Relaxed structures from a DFT study of N on O's site in amorphous Ga-Zn oxide (Ga:Zn = 2:1)

They can include metastable forms and reference structures, such as a clean host or a free molecule. Learned potentials proposed many of the starting structures, and made any amorphous part.

A periodic cell (Ga48NO95Zn24, charge -1), relaxed in HSE06:
168
Lattice="12.9388 0 0 0 12.9388 0 0 0 12.9388" pbc="T T T"
O 7.448 1.187 0.078
O 3.751 5.335 0.099
O 1.234 8.699 0.119
Ga 5.382 4.454 0.229
O 4.286 8.276 0.266
O 8.807 4.889 0.543
Zn 3.754 12.694 0.467
Ga 9.201 0.804 0.572
O 6.963 9.396 0.845
Ga 5.176 9.779 0.835
Zn 10.307 3.644 0.854
O 6.035 5.934 1.116
O 11.774 10.089 1.071
Ga 9.931 6.209 1.243
Ga 0.92 7.271 1.225
O 5.276 2.971 1.257
Ga 4.318 6.786 1.339
O 1.857 12.42 1.338
Ga 6.263 1.441 1.427
O 10.345 1.921 1.572
Ga 10.539 11.529 1.599
O 9.7 7.898 1.75
O 4.998 0.185 1.786
O 0.342 2.547 1.914
O 2.514 7.006 2.099
O 8.948 12.571 2.09
O 12.442 7.412 2.347
Zn 8.224 9.059 2.256
O 12.047 12.521 2.26
Ga 11.865 1.418 2.438
O 10.644 4.931 2.376
Ga 11.227 8.834 2.356
O 4.787 9.878 2.597
O 9.801 10.231 2.738
O 2.953 4.118 2.807
Ga 0.797 11.9 2.768
Zn 6.554 5.574 2.95
O 7.144 1.453 3.111
O 1.183 10.08 3.147
Zn 4.512 3.147 3.187
Ga 1.233 3.535 3.175
Zn 3.063 10.136 3.219
O 4.743 6.602 3.252
Ga 2.662 5.824 3.523
Ga 7.918 12.749 3.561
O 0.858 5.241 3.701
O 8.247 6.155 3.657
Zn 4.806 12.886 3.727
Ga 9.533 4.869 3.86
O 6.01 4.083 3.991
O 7.373 8.993 3.975
Ga 5.877 10.02 4.123
O 6.465 11.761 4.138
O 11.865 1.688 4.242
Zn 12.386 6.44 4.159
O 11.581 9.171 4.221
O 3.47 11.638 4.33
O 0.937 12.631 4.449
O 4.795 1.718 4.536
O 8.838 3.29 4.503
Ga 6.877 2.62 4.56
Zn 9.981 10.136 4.628
Ga 0.41 9.276 4.677
O 1.467 2.751 4.821
O 9.014 0.219 4.985
Zn 10.122 1.847 4.954
O 10.775 5.695 5.015
Ga 4.76 7.17 4.998
Zn 7.794 7.46 5.032
O 4.705 9.012 5.223
Ga 0.451 1.245 5.275
O 3.145 6.278 5.289
O 0.68 7.574 5.329
Ga 2.294 11.742 5.73
O 6.209 6.749 6.018
O 1.015 10.375 6.01
Zn 3.786 1.714 6.148
O 9.086 10.638 6.143
O 7.087 2.277 6.391
O 9.201 7.873 6.445
Ga 1.247 3.568 6.528
Ga 9.89 6.169 6.505
O 2.171 0.513 6.551
Ga 1.853 6.671 6.572
Ga 8.964 12.415 6.644
Zn 8.703 3.309 6.707
O 10.253 2.325 6.834
O 8.357 5.144 6.797
O 0.088 2.168 6.923
O 2.998 3.289 7.012
O 0.593 5.252 7.012
Zn 4.147 9.259 7.114
O 3.54 11.058 7.081
Ga 6.726 5.749 7.461
Ga 9.166 9.395 7.496
O 2.431 8.162 7.585
Zn 0.908 9.33 7.61
O 4.783 0.893 7.702
O 7.421 12.573 7.676
Ga 6.56 1.291 7.842
O 10.351 12.717 7.753
Ga 11.386 1.449 7.966
O 10.649 5.645 8.088
O 12.734 0.002 8.166
O 2.939 5.759 8.19
Ga 1.442 0.715 8.276
O 5.659 4.5 8.255
Ga 4.082 12.257 8.327
Ga 3.819 4.184 8.371
Ga 12.455 5.932 8.43
O 12.756 7.708 8.366
O 10.669 9.915 8.407
O 4.859 8.091 8.514
O 7.683 9.75 8.506
Ga 11.586 11.586 8.701
O 7.581 6.675 8.848
Ga 3.306 7.315 9.097
O 0.135 10.297 9.082
Ga 7.201 11.412 9.13
Ga 9.291 6.175 9.326
Zn 6.597 8.286 9.258
O 2.546 12.53 9.304
O 1.608 2.189 9.363
O 7.031 1.964 9.498
Ga 11.774 8.822 9.453
O 5.342 11.464 9.459
N 11.45 2.163 9.718
O 10.263 7.605 9.884
Zn 0.092 3.222 9.98
Zn 6.043 3.533 9.989
O 4.043 3.32 10.055
O 12.72 5.201 10.098
Zn 1.688 10.957 10.092
O 3.138 9.65 10.442
O 11.129 12.054 10.421
O 9.07 4.796 10.512
Zn 10.166 3.263 10.626
O 7.965 12.072 10.609
Ga 2.739 2.25 10.82
O 2.737 6.816 10.791
O 6.194 9.204 10.946
Ga 4.766 10.383 10.864
Zn 7.819 1.02 11.011
Ga 11.284 0.811 11.099
O 11.843 8.968 11.302
Zn 9.594 11.317 11.348
O 9.642 1.628 11.707
O 1.688 3.605 11.667
O 6.43 4.431 11.653
Ga 10.169 8.057 11.681
O 8.247 7.177 11.843
O 0.835 11.282 11.826
Ga 2.348 5.354 11.882
Ga 7.977 5.368 11.942
Ga 12.21 5.549 11.867
Zn 2.792 8.447 11.943
O 2.744 0.851 12.041
O 9.179 9.566 11.967
Ga 7.506 8.84 12.148
O 12.738 1.106 12.279
O 11.617 3.877 12.339
Ga 12.855 9.869 12.543
O 10.953 6.649 12.616
O 4.605 11.071 12.583
Ga 1.158 12.889 12.616
O 0.814 5.914 12.834
Zn 0.297 2.898 12.932
O 10.251 12.318 12.902
